Relaxed structures from a DFT study of these cases:
- a Si dangling bond (backed by three C) with added F near the interface of Al2O3 on 4H-SiC(0001)
- a Si dangling bond (backed by three C) near the interface of Al2O3 on 4H-SiC(0001)

They can include metastable forms and reference structures, such as a clean host or a free molecule. Learned potentials proposed many of the starting structures, and made any amorphous part.

A periodic cell (Al50C75FH4O81Si75, net moment 1 μB), relaxed in r2SCAN:
286
Lattice="11.0974 0 0 -0.4268 11.0892 0 0.2194 0.2714 24.2736" pbc="T T T"
C 8.179 0.797 0.107
C 5.632 9.628 0.095
C 0.029 0.117 0.213
C 10.319 3.08 0.226
C 7.306 3.734 0.212
C 4.277 4.42 0.167
C 6.484 6.643 0.213
C 3.433 7.49 0.2
C 0.428 8.177 0.152
C 8.688 8.907 0.242
C 2.583 10.458 0.197
C 5.169 1.501 0.299
C 2.207 2.324 0.364
C 1.288 5.218 0.372
C 9.452 5.965 0.423
Si 4.739 6.169 0.743
Si 0.823 9.91 0.735
Si 6.492 0.26 0.779
Si 8.603 2.515 0.792
Si 5.601 3.252 0.839
Si 1.704 7.003 0.811
Si 6.902 8.392 0.764
Si 3.975 9.193 0.754
Si 8.995 10.682 0.842
Si 0.45 1.839 0.879
Si 7.724 5.435 0.901
Si 3.482 1.049 0.955
Si 2.635 4.039 0.999
Si 9.913 7.683 0.972
Si 10.698 4.732 1.056
C 3.978 9.176 2.582
C 0.811 9.946 2.579
C 6.473 0.287 2.707
C 8.596 2.517 2.727
C 5.594 3.251 2.747
C 4.732 6.206 2.693
C 6.912 8.428 2.696
C 9.011 10.664 2.746
C 3.461 1.033 2.806
C 0.48 1.805 2.774
C 2.61 4.021 2.847
C 7.725 5.459 2.788
C 1.757 6.989 2.774
C 9.876 7.691 2.832
C 10.72 4.745 2.887
Si 2.202 8.777 2.993
Si 5.186 7.931 3.318
Si 1.727 0.535 3.397
Si 9.862 1.296 3.395
Si 6.889 2.014 3.364
Si 3.902 2.766 3.429
Si 8.994 4.228 3.437
Si 6.012 4.977 3.387
Si 3.05 5.756 3.423
Si 8.156 7.192 3.403
Si 10.29 9.43 3.382
Si 7.312 10.154 3.371
Si 4.353 10.877 3.384
Si 0.903 3.504 3.466
Si 0.058 6.483 3.471
F 2.461 9.84 4.21
C 1.723 0.545 5.327
C 9.861 1.29 5.3
C 6.879 2.016 5.278
C 3.895 2.75 5.316
C 0.902 3.496 5.344
C 8.999 4.231 5.324
C 6.011 4.982 5.29
C 3.037 5.711 5.319
C 0.05 6.447 5.349
C 8.155 7.199 5.301
C 5.16 7.939 5.257
C 10.316 9.423 5.294
C 7.316 10.148 5.279
C 4.354 10.877 5.314
C 2.171 8.596 5.839
Si 6.468 0.291 5.929
Si 3.464 1.016 5.927
Si 8.572 2.508 5.935
Si 5.605 3.252 5.923
Si 2.617 3.979 5.948
Si 7.721 5.474 5.93
Si 4.743 6.218 5.93
Si 9.868 7.699 5.936
Si 6.873 8.432 5.92
Si 9.019 10.65 5.922
Si 0.467 1.773 5.958
Si 10.708 4.72 5.959
Si 1.742 6.863 6.032
Si 3.928 9.159 6.031
Si 0.881 9.913 6.043
C 6.454 0.287 7.82
C 3.465 1.024 7.82
C 0.473 1.77 7.846
C 8.571 2.51 7.827
C 5.609 3.258 7.814
C 2.615 3.983 7.838
C 10.714 4.722 7.845
C 7.733 5.479 7.815
C 4.747 6.216 7.827
C 9.869 7.699 7.819
C 6.874 8.429 7.819
C 9.009 10.651 7.817
C 1.752 6.899 7.917
C 3.925 9.168 7.913
C 0.884 9.913 7.913
Si 5.178 1.527 8.438
Si 8.143 0.782 8.455
Si 2.193 2.257 8.463
Si 10.278 2.994 8.46
Si 7.31 3.769 8.465
Si 4.327 4.484 8.454
Si 1.324 5.185 8.51
Si 9.438 5.978 8.46
Si 6.459 6.702 8.471
Si 3.47 7.432 8.504
Si 0.471 8.162 8.498
Si 8.581 8.924 8.456
Si 5.62 9.66 8.512
Si 2.614 10.403 8.499
Si 10.708 11.138 8.491
C 5.177 1.542 10.313
C 10.268 2.982 10.342
C 9.456 5.994 10.333
C 8.576 8.931 10.338
C 8.122 0.778 10.353
C 2.199 2.267 10.375
C 7.319 3.79 10.383
C 4.326 4.48 10.351
C 1.326 5.183 10.405
C 6.466 6.697 10.361
C 3.46 7.43 10.399
C 0.482 8.152 10.388
C 5.6 9.653 10.413
C 2.613 10.415 10.398
C 10.719 11.12 10.369
Si 0.475 1.763 10.937
Si 8.552 2.499 10.915
Si 5.619 3.26 10.939
Si 8.991 10.651 10.941
Si 6.411 0.297 11.007
Si 3.49 1.057 10.982
Si 2.626 3.988 10.972
Si 10.686 4.719 10.97
Si 4.769 6.205 10.978
Si 1.751 6.903 10.999
Si 9.856 7.713 10.988
Si 6.88 8.415 11.027
Si 3.885 9.157 10.995
Si 0.905 9.878 10.985
Si 7.786 5.532 11.051
H 0.517 1.736 12.411
H 4.747 6.164 12.47
O 6.189 0.371 12.641
O 8.425 2.443 12.575
O 5.603 3.193 12.611
O 10.578 4.674 12.553
O 9.745 7.889 12.642
O 6.912 8.272 12.625
O 3.764 9.254 12.648
O 0.89 9.683 12.631
O 9.056 10.728 12.576
O 3.633 1.151 12.658
O 2.775 4.008 12.65
O 8.007 5.687 12.686
O 1.833 6.857 12.664
Al 4.254 10.837 13.501
Al 4.005 2.903 13.581
Al 8.119 7.423 13.581
Al 9.337 4.121 13.67
Al 2.01 8.488 13.703
Al 10.17 9.434 13.716
Al 9.566 1.052 13.769
Al 6.899 2.353 13.758
Al 2.558 5.441 13.936
O 10.32 2.633 14.138
O 10.494 11.132 14.417
O 7.966 1.033 14.623
O 5.132 1.944 14.649
O 7.728 3.768 14.606
O 8.698 8.912 14.635
O 2.715 10.16 14.622
O 3.938 4.408 14.738
O 2.89 7.104 14.744
O 0.468 8.739 14.793
O 2.044 1.719 14.872
Al 1.11 11.092 14.869
Al 0.705 2.834 15.045
O 1.265 4.58 14.959
O 9.754 5.243 15.061
O 5.161 10.456 15.144
O 7.611 6.825 15.253
Al 7.923 5.14 15.739
Al 6.687 11.184 15.789
Al 0.135 5.519 15.974
Al 3.834 9.621 16.078
Al 8.14 8.388 16.232
Al 4.739 1.394 16.263
Al 4.444 4.417 16.421
Al 2.854 7.178 16.5
O 10.959 2.412 16.619
Al 0.379 8.625 16.615
O 0.597 10.693 16.609
O 0.991 6.899 16.651
O 6.233 4.402 16.758
O 4.541 8.009 16.83
O 6.398 1.389 16.898
O 2.325 8.897 16.873
O 7.371 10.02 16.905
O 3.484 11.129 17.04
O 4.057 2.798 17.14
O 9.703 8.46 17.153
O 8.873 5.072 17.323
O 3.261 5.551 17.272
Al 0.234 0.964 17.54
O 0.336 4.723 17.627
Al 6.846 2.96 17.684
Al 10.03 3.588 17.731
O 7.287 7.454 17.727
Al 1.922 10.472 17.855
O 8.526 2.63 18.054
Al 5.623 7.782 18.221
O 1.845 1.137 18.348
Al 1.867 5.198 18.397
Al 8.637 6.483 18.363
O 9.663 11.241 18.524
Al 3.274 2.149 18.581
O 0.58 9.07 18.601
Al 7.119 10.32 18.683
O 5.539 9.495 18.88
Al 9.901 9.073 18.965
O 10.621 2.644 19.211
O 2.372 3.59 19.194
O 6.165 3.467 19.35
Al 9.141 1.48 19.366
O 9.822 7.24 19.421
O 2.659 10.059 19.381
O 7.358 0.827 19.533
O 4.595 1.208 19.469
O 5.358 6.461 19.524
O 8.193 9.306 19.6
Al 4.297 10.488 19.648
O 1.688 6.452 19.679
O 8.129 5.512 19.769
Al 1.788 8.415 19.8
Al 6.467 5.12 19.945
Al 1 2.862 20.086
Al 5.929 2.051 20.44
O 3.424 8.159 20.518
Al 9.426 6.274 20.917
O 10.226 9.711 20.923
O 1.52 1.385 20.99
O 9.607 1.186 21.143
Al 4.417 6.912 21.074
O 0.674 4.184 21.185
Al 11.144 0.293 21.424
Al 1.503 5.811 21.421
Al 8.542 9.192 21.391
O 4.536 10.341 21.412
O 1.377 9.022 21.496
O 4.425 2.577 21.586
O 3.416 5.478 21.592
O 11.009 6.813 21.727
O 8.296 7.404 21.711
O 7.205 2.344 21.785
O 6.444 5.152 21.785
O 5.747 7.896 21.838
O 7.312 10.386 21.921
O 9.244 4.683 22.015
Al 3.038 9.336 21.973
Al 2.978 1.471 22.076
Al 8.29 0.964 22.362
Al 5.804 9.624 22.421
Al 7.651 3.957 22.52
Al -0.005 8.482 22.494
Al 3.938 4.072 22.606
Al 6.893 6.793 22.559
Al 10.841 4.198 22.733
O 2.714 10.973 22.945
O 3.495 7.984 23.031
O 0.263 0.534 23.077
O 9.392 9.163 23.1
O 2.6 2.823 23.161
O 1.231 5.253 23.219
H 5.366 1.773 23.478
H 9.721 6.273 23.608

A periodic cell (Al50C75FH4O81Si75, charge -1), relaxed in r2SCAN:
286
Lattice="11.0974 0 0 -0.4268 11.0892 0 0.2194 0.2714 24.2736" pbc="T T T"
C 8.166 0.784 0.103
C 10.316 3.056 0.199
C 7.304 3.732 0.204
C 4.272 4.422 0.167
C 6.477 6.641 0.215
C 0.432 8.188 0.198
C 8.672 8.898 0.244
C 5.583 9.615 0.158
C 0.049 0.073 0.277
C 5.165 1.502 0.303
C 3.423 7.495 0.258
C 2.58 10.46 0.269
C 2.203 2.319 0.368
C 1.283 5.217 0.363
C 9.451 5.962 0.409
Si 6.476 0.252 0.794
Si 8.596 2.504 0.782
Si 5.598 3.255 0.837
Si 4.732 6.174 0.761
Si 6.886 8.386 0.781
Si 8.988 10.671 0.838
Si 0.448 1.821 0.876
Si 7.723 5.434 0.897
Si 1.699 6.997 0.859
Si 3.923 9.192 0.879
Si 0.865 9.881 0.876
Si 3.482 1.055 0.974
Si 2.627 4.038 0.998
Si 10.694 4.716 1.033
Si 9.906 7.681 0.98
C 6.462 0.285 2.712
C 8.59 2.508 2.713
C 5.595 3.256 2.742
C 4.731 6.212 2.696
C 6.903 8.426 2.7
C 3.898 9.194 2.74
C 9.007 10.662 2.723
C 3.466 1.044 2.815
C 0.483 1.787 2.767
C 2.611 4.009 2.84
C 7.726 5.457 2.779
C 1.747 6.95 2.758
C 9.874 7.691 2.827
C 0.909 9.912 2.759
C 10.706 4.711 2.851
Si 1.749 0.543 3.416
Si 9.859 1.289 3.387
Si 6.885 2.015 3.36
Si 3.906 2.774 3.432
Si 8.99 4.219 3.425
Si 6.013 4.984 3.385
Si 3.041 5.745 3.415
Si 0.05 6.445 3.439
Si 8.155 7.191 3.405
Si 5.183 7.936 3.35
Si 2.2 8.682 3.388
Si 10.28 9.439 3.398
Si 7.31 10.151 3.369
Si 4.339 10.896 3.403
Si 0.901 3.494 3.455
C 2.26 8.697 5.24
C 10.244 9.479 5.247
C 1.759 0.554 5.299
C 9.86 1.302 5.289
C 6.878 2.02 5.27
C 3.901 2.764 5.313
C 0.909 3.488 5.33
C 8.995 4.228 5.312
C 6.019 4.984 5.284
C 3.052 5.721 5.303
C 0.037 6.385 5.278
C 8.145 7.197 5.293
C 5.185 7.937 5.264
C 7.295 10.157 5.273
C 4.329 10.903 5.292
Si 6.453 0.298 5.912
Si 3.466 1.036 5.924
Si 0.477 1.769 5.937
Si 8.573 2.515 5.925
Si 5.609 3.26 5.917
Si 2.618 4 5.936
Si 10.713 4.715 5.937
Si 7.727 5.477 5.923
Si 4.75 6.22 5.923
Si 1.763 6.953 5.947
Si 9.863 7.698 5.933
Si 6.879 8.431 5.918
Si 3.911 9.172 5.911
Si 0.909 9.908 5.936
Si 8.998 10.665 5.91
F 0.49 8.196 6.589
C 6.447 0.293 7.802
C 3.479 1.046 7.812
C 0.475 1.787 7.825
C 8.572 2.514 7.819
C 5.615 3.264 7.807
C 2.623 3.984 7.825
C 10.718 4.737 7.832
C 7.731 5.472 7.81
C 4.765 6.216 7.818
C 6.857 8.437 7.813
C 3.885 9.171 7.823
C 9.008 10.655 7.81
C 1.819 6.889 7.897
C 9.783 7.682 7.872
C 0.931 9.992 7.889
Si 8.144 0.783 8.44
Si 5.181 1.54 8.425
Si 2.196 2.266 8.446
Si 10.284 3.009 8.44
Si 4.331 4.492 8.439
Si 7.311 3.771 8.454
Si 1.344 5.205 8.478
Si 9.425 5.977 8.467
Si 6.466 6.703 8.459
Si 3.483 7.434 8.476
Si 0.476 8.177 8.469
Si 8.557 8.927 8.462
Si 5.587 9.658 8.461
Si 2.619 10.427 8.475
Si 10.724 11.152 8.46
C 8.117 0.783 10.343
C 5.178 1.551 10.303
C 10.271 2.987 10.329
C 4.329 4.486 10.341
C 9.458 5.99 10.342
C 8.567 8.943 10.345
C 10.718 11.123 10.349
C 2.2 2.274 10.364
C 7.322 3.795 10.376
C 1.329 5.194 10.387
C 6.473 6.7 10.355
C 3.468 7.442 10.382
C 0.486 8.163 10.383
C 5.586 9.655 10.379
C 2.621 10.424 10.386
Si 0.475 1.765 10.918
Si 8.554 2.503 10.901
Si 5.623 3.267 10.923
Si 8.992 10.659 10.926
Si 6.405 0.296 10.985
Si 3.491 1.065 10.969
Si 2.626 3.998 10.954
Si 10.694 4.723 10.962
Si 7.79 5.535 11.047
Si 4.77 6.214 10.961
Si 1.754 6.915 10.977
Si 9.859 7.721 10.975
Si 6.873 8.421 11.014
Si 3.882 9.163 10.979
Si 0.907 9.886 10.968
H 0.512 1.736 12.395
O 10.596 4.666 12.549
H 4.743 6.167 12.455
O 6.182 0.354 12.622
O 8.43 2.448 12.569
O 5.614 3.201 12.6
O 2.78 4.015 12.639
O 9.739 7.898 12.637
O 6.899 8.275 12.616
O 3.756 9.253 12.638
O 0.89 9.706 12.625
O 9.061 10.74 12.565
O 3.637 1.164 12.653
O 8.01 5.685 12.689
O 1.84 6.863 12.651
Al 4.248 10.836 13.481
Al 4.022 2.918 13.559
Al 8.114 7.43 13.567
Al 9.342 4.129 13.657
Al 2.014 8.495 13.68
Al 10.157 9.446 13.698
Al 9.56 1.062 13.757
Al 6.903 2.366 13.752
Al 2.552 5.442 13.921
O 10.313 2.638 14.146
O 10.471 11.135 14.427
O 7.958 1.039 14.616
O 5.141 1.966 14.645
O 7.732 3.774 14.605
O 8.69 8.92 14.63
O 2.715 10.155 14.615
O 3.937 4.413 14.731
O 2.881 7.102 14.739
O 0.468 8.768 14.785
O 2.025 1.691 14.889
Al 1.09 11.063 14.862
Al 0.701 2.82 15.05
O 1.267 4.568 14.962
O 9.757 5.248 15.056
O 5.15 10.476 15.145
O 7.614 6.829 15.248
Al 7.936 5.145 15.731
Al 6.685 11.19 15.786
Al 0.136 5.508 15.974
Al 3.821 9.626 16.071
Al 4.736 1.388 16.247
Al 8.139 8.391 16.227
Al 4.438 4.411 16.416
Al 2.841 7.175 16.493
O 10.953 2.407 16.633
O 0.976 6.901 16.637
Al 0.369 8.628 16.608
O 0.585 10.683 16.616
O 6.226 4.399 16.763
O 4.534 8.013 16.826
O 6.393 1.39 16.901
O 2.315 8.894 16.865
O 7.362 10.021 16.904
O 3.47 11.133 17.034
O 4.049 2.79 17.133
O 9.698 8.464 17.157
O 8.877 5.071 17.321
O 3.253 5.547 17.271
Al 0.227 0.953 17.545
O 0.337 4.718 17.635
Al 6.842 2.959 17.69
Al 10.029 3.582 17.747
O 7.284 7.452 17.722
Al 1.916 10.459 17.857
O 8.521 2.633 18.079
Al 5.621 7.783 18.213
O 1.835 1.121 18.367
Al 1.871 5.185 18.409
Al 8.637 6.484 18.361
O 9.651 11.238 18.532
Al 3.275 2.128 18.573
O 0.577 9.071 18.615
Al 7.117 10.317 18.686
O 5.536 9.49 18.886
Al 9.897 9.077 18.982
O 10.619 2.635 19.232
O 2.375 3.571 19.195
Al 9.144 1.473 19.393
O 6.154 3.465 19.354
O 9.822 7.239 19.421
O 2.675 10.029 19.365
O 7.365 0.818 19.549
O 4.596 1.196 19.469
O 5.352 6.463 19.518
O 8.181 9.298 19.606
O 1.689 6.448 19.679
Al 4.299 10.477 19.668
O 8.126 5.512 19.763
Al 1.78 8.425 19.826
Al 6.466 5.12 19.943
Al 1.007 2.843 20.098
Al 5.913 2.053 20.451
O 3.393 8.146 20.576
Al 9.431 6.282 20.921
O 10.206 9.711 20.92
O 1.514 1.371 21.024
Al 4.419 6.903 21.071
O 9.615 1.169 21.191
O 0.674 4.185 21.171
Al 1.502 5.813 21.424
Al 8.524 9.186 21.402
O 4.52 10.334 21.429
Al 11.151 0.267 21.475
O 1.366 9.072 21.515
O 4.418 2.56 21.595
O 3.418 5.472 21.593
O 11.019 6.84 21.73
O 8.283 7.396 21.707
O 7.202 2.342 21.78
O 6.443 5.148 21.779
O 5.736 7.886 21.844
O 9.248 4.685 22.003
Al 3.027 9.336 22.03
O 7.277 10.364 21.951
Al 2.976 1.443 22.116
Al 8.26 0.948 22.373
Al 7.655 3.957 22.517
Al 0.002 8.51 22.536
Al 5.764 9.605 22.474
Al 3.932 4.066 22.614
Al 6.884 6.787 22.566
Al 10.843 4.192 22.723
O 2.75 10.96 23.013
O 0.394 0.354 23.124
O 3.517 8.023 23.095
O 9.377 9.148 23.099
O 2.596 2.818 23.164
O 1.23 5.247 23.205
H 5.36 1.767 23.483
H 9.715 6.283 23.596

A periodic cell (Al50C75FH4O81Si75, net moment 1 μB), relaxed in r2SCAN:
286
Lattice="11.0974 0 0 -0.4268 11.0892 0 0.2194 0.2714 24.2736" pbc="T T T"
C 8.187 0.771 0.116
C 5.609 9.602 0.147
C 10.327 3.048 0.207
C 7.317 3.722 0.203
C 4.285 4.405 0.162
C 6.494 6.63 0.209
C 3.441 7.476 0.242
C 0.45 8.179 0.2
C 8.692 8.888 0.249
C 0.071 0.056 0.301
C 5.179 1.486 0.306
C 1.296 5.192 0.341
C 2.603 10.441 0.274
C 2.217 2.3 0.367
C 9.466 5.955 0.415
Si 4.75 6.155 0.745
Si 6.494 0.238 0.791
Si 8.607 2.496 0.783
Si 5.612 3.24 0.832
Si 1.712 6.963 0.814
Si 6.91 8.375 0.77
Si 0.46 1.812 0.878
Si 7.737 5.424 0.891
Si 3.954 9.173 0.854
Si 0.892 9.86 0.899
Si 9.009 10.657 0.854
Si 3.497 1.038 0.977
Si 2.641 4.017 0.988
Si 10.708 4.711 1.034
Si 9.926 7.673 0.979
C 6.475 0.269 2.714
C 8.596 2.504 2.713
C 5.605 3.241 2.739
C 4.752 6.19 2.689
C 1.767 6.885 2.706
C 6.939 8.416 2.693
C 3.946 9.163 2.716
C 3.475 1.022 2.823
C 0.487 1.781 2.769
C 2.623 3.979 2.834
C 7.741 5.451 2.779
C 9.902 7.686 2.833
C 0.959 9.871 2.825
C 9.038 10.649 2.752
C 10.72 4.719 2.867
Si 5.235 7.908 3.329
Si 2.274 8.574 3.283
Si 1.751 0.551 3.439
Si 9.862 1.293 3.391
Si 6.891 2.004 3.357
Si 3.918 2.752 3.43
Si 8.998 4.215 3.425
Si 6.031 4.965 3.378
Si 3.066 5.704 3.39
Si 0.074 6.455 3.441
Si 8.184 7.181 3.401
Si 10.311 9.42 3.43
Si 7.326 10.143 3.374
Si 4.348 10.872 3.394
Si 0.907 3.493 3.459
C 2.532 8.325 5.149
C 5.294 7.881 5.244
C 1.697 0.727 5.307
C 9.829 1.329 5.286
C 6.863 2.013 5.27
C 3.904 2.749 5.314
C 0.889 3.562 5.334
C 9.001 4.244 5.314
C 6.036 4.966 5.279
C 3.08 5.681 5.289
C 0.069 6.486 5.324
C 8.199 7.192 5.296
C 10.214 9.444 5.301
C 7.285 10.161 5.277
C 4.295 10.855 5.287
F 1.807 9.58 5.528
Si 6.432 0.292 5.91
Si 3.438 1.035 5.929
Si 8.552 2.528 5.93
Si 5.606 3.252 5.92
Si 2.62 3.975 5.937
Si 10.703 4.764 5.947
Si 7.734 5.48 5.924
Si 4.782 6.193 5.917
Si 9.882 7.719 5.938
Si 6.94 8.423 5.918
Si 4.072 9.088 5.914
Si 8.969 10.701 5.945
Si 0.414 1.863 5.966
Si 1.781 6.839 5.963
Si 0.434 10.38 6.174
C 6.419 0.302 7.798
C 3.442 1.046 7.812
C 8.552 2.531 7.824
C 5.599 3.271 7.808
C 2.608 4.008 7.823
C 10.7 4.759 7.831
C 7.727 5.494 7.809
C 4.746 6.223 7.808
C 1.752 6.956 7.829
C 9.856 7.723 7.814
C 6.87 8.438 7.809
C 3.883 9.164 7.797
C 8.957 10.678 7.837
C 0.452 1.829 7.855
C 0.862 9.94 7.916
Si 5.155 1.544 8.429
Si 4.318 4.498 8.443
Si 11.095 0.096 8.474
Si 8.106 0.804 8.458
Si 2.171 2.288 8.461
Si 10.259 3.033 8.462
Si 7.296 3.787 8.463
Si 1.315 5.226 8.469
Si 9.426 6.005 8.454
Si 6.454 6.715 8.46
Si 3.462 7.448 8.454
Si 0.46 8.194 8.463
Si 8.562 8.949 8.459
Si 5.59 9.666 8.461
Si 2.593 10.416 8.452
C 5.16 1.561 10.302
C 10.248 3.01 10.342
C 4.315 4.498 10.339
C 9.441 6.017 10.326
C 6.453 6.714 10.348
C 8.561 8.952 10.336
C 8.096 0.8 10.354
C 2.185 2.289 10.37
C 7.303 3.812 10.379
C 1.316 5.214 10.371
C 3.444 7.45 10.352
C 0.47 8.172 10.358
C 5.572 9.662 10.368
C 2.601 10.43 10.36
C 10.697 11.149 10.364
Si 0.457 1.788 10.932
Si 8.533 2.521 10.915
Si 5.606 3.277 10.931
Si 8.974 10.675 10.936
Si 6.386 0.305 10.987
Si 3.475 1.073 10.967
Si 2.613 4.012 10.956
Si 10.675 4.746 10.959
Si 7.772 5.553 11.045
Si 4.751 6.228 10.952
Si 1.739 6.93 10.973
Si 9.845 7.735 10.976
Si 6.861 8.433 11.009
Si 3.863 9.171 10.963
Si 0.889 9.9 10.959
H 0.503 1.77 12.407
H 4.716 6.201 12.444
O 10.579 4.698 12.544
O 6.164 0.345 12.618
O 3.621 1.159 12.646
O 8.414 2.468 12.576
O 5.594 3.205 12.603
O 2.765 4.028 12.637
O 1.827 6.88 12.638
O 9.737 7.91 12.631
O 6.895 8.295 12.609
O 3.741 9.256 12.618
O 0.88 9.698 12.607
O 9.04 10.747 12.572
O 7.994 5.712 12.678
Al 4.237 10.831 13.482
Al 3.997 2.909 13.572
Al 8.105 7.445 13.568
Al 9.342 4.138 13.666
Al 2.002 8.501 13.678
Al 10.159 9.454 13.703
Al 9.557 1.068 13.765
Al 6.894 2.386 13.767
Al 2.548 5.443 13.931
O 10.313 2.648 14.14
O 10.484 11.147 14.413
O 7.953 1.049 14.616
O 5.138 1.967 14.643
O 7.728 3.791 14.605
O 8.69 8.929 14.628
O 2.713 10.163 14.605
O 3.93 4.411 14.732
O 2.875 7.105 14.731
O 0.465 8.771 14.781
O 2.039 1.716 14.87
Al 1.099 11.088 14.872
Al 0.701 2.83 15.049
O 1.259 4.577 14.96
O 9.754 5.259 15.056
O 5.151 10.473 15.141
O 7.61 6.839 15.246
Al 7.933 5.157 15.738
Al 6.687 11.188 15.783
Al 0.132 5.514 15.98
Al 3.824 9.627 16.071
Al 8.143 8.395 16.229
Al 4.745 1.391 16.25
Al 4.443 4.413 16.416
Al 2.842 7.177 16.489
O 10.958 2.405 16.626
O 0.978 6.904 16.637
Al 0.374 8.631 16.605
O 0.592 10.703 16.617
O 6.233 4.402 16.764
O 4.534 8.013 16.825
O 6.402 1.391 16.899
O 2.315 8.899 16.854
O 7.368 10.023 16.903
O 3.472 11.137 17.03
O 4.058 2.792 17.133
O 9.704 8.467 17.154
O 8.884 5.072 17.322
O 3.256 5.548 17.266
Al 0.232 0.966 17.567
O 0.343 4.715 17.636
Al 6.854 2.96 17.689
Al 10.037 3.579 17.746
O 7.293 7.452 17.723
Al 1.919 10.461 17.858
O 8.532 2.631 18.09
Al 5.627 7.779 18.208
O 1.847 1.124 18.381
Al 1.88 5.178 18.407
Al 8.649 6.487 18.364
O 9.658 11.221 18.537
Al 3.292 2.128 18.575
O 0.586 9.076 18.611
Al 7.128 10.312 18.686
O 5.547 9.485 18.885
Al 9.906 9.084 18.976
O 10.646 2.601 19.213
O 2.391 3.569 19.198
Al 9.156 1.461 19.398
O 6.169 3.458 19.356
O 9.835 7.242 19.423
O 2.686 10.023 19.36
O 4.612 1.191 19.466
O 5.362 6.455 19.513
O 7.378 0.812 19.557
O 8.193 9.296 19.61
O 1.697 6.442 19.677
Al 4.309 10.472 19.662
O 8.14 5.512 19.767
Al 1.79 8.419 19.819
Al 6.479 5.115 19.938
Al 1.027 2.822 20.091
Al 5.936 2.039 20.445
O 3.407 8.139 20.567
Al 9.446 6.28 20.921
O 10.222 9.704 20.938
O 1.528 1.358 21.039
Al 4.428 6.892 21.062
O 9.638 1.169 21.204
O 0.674 4.168 21.158
Al 1.508 5.797 21.414
Al 8.538 9.179 21.402
O 4.53 10.331 21.426
Al 11.17 0.26 21.494
O 1.383 9.066 21.511
O 4.436 2.545 21.596
O 3.427 5.462 21.591
O 11.034 6.833 21.738
O 8.3 7.392 21.712
O 7.217 2.332 21.787
O 6.453 5.14 21.777
O 5.749 7.879 21.837
O 9.257 4.678 22.007
Al 3.043 9.324 22.018
O 7.295 10.361 21.952
Al 3.001 1.424 22.116
Al 8.277 0.941 22.377
Al 7.664 3.95 22.512
Al 0.013 8.515 22.525
Al 5.781 9.598 22.459
Al 3.946 4.051 22.603
Al 6.897 6.779 22.556
Al 10.849 4.169 22.713
O 2.765 10.94 23.024
O 0.422 0.311 23.149
O 3.533 8.007 23.082
O 9.389 9.142 23.109
O 2.615 2.796 23.167
O 1.239 5.206 23.193
H 5.368 1.751 23.486
H 9.737 6.277 23.601
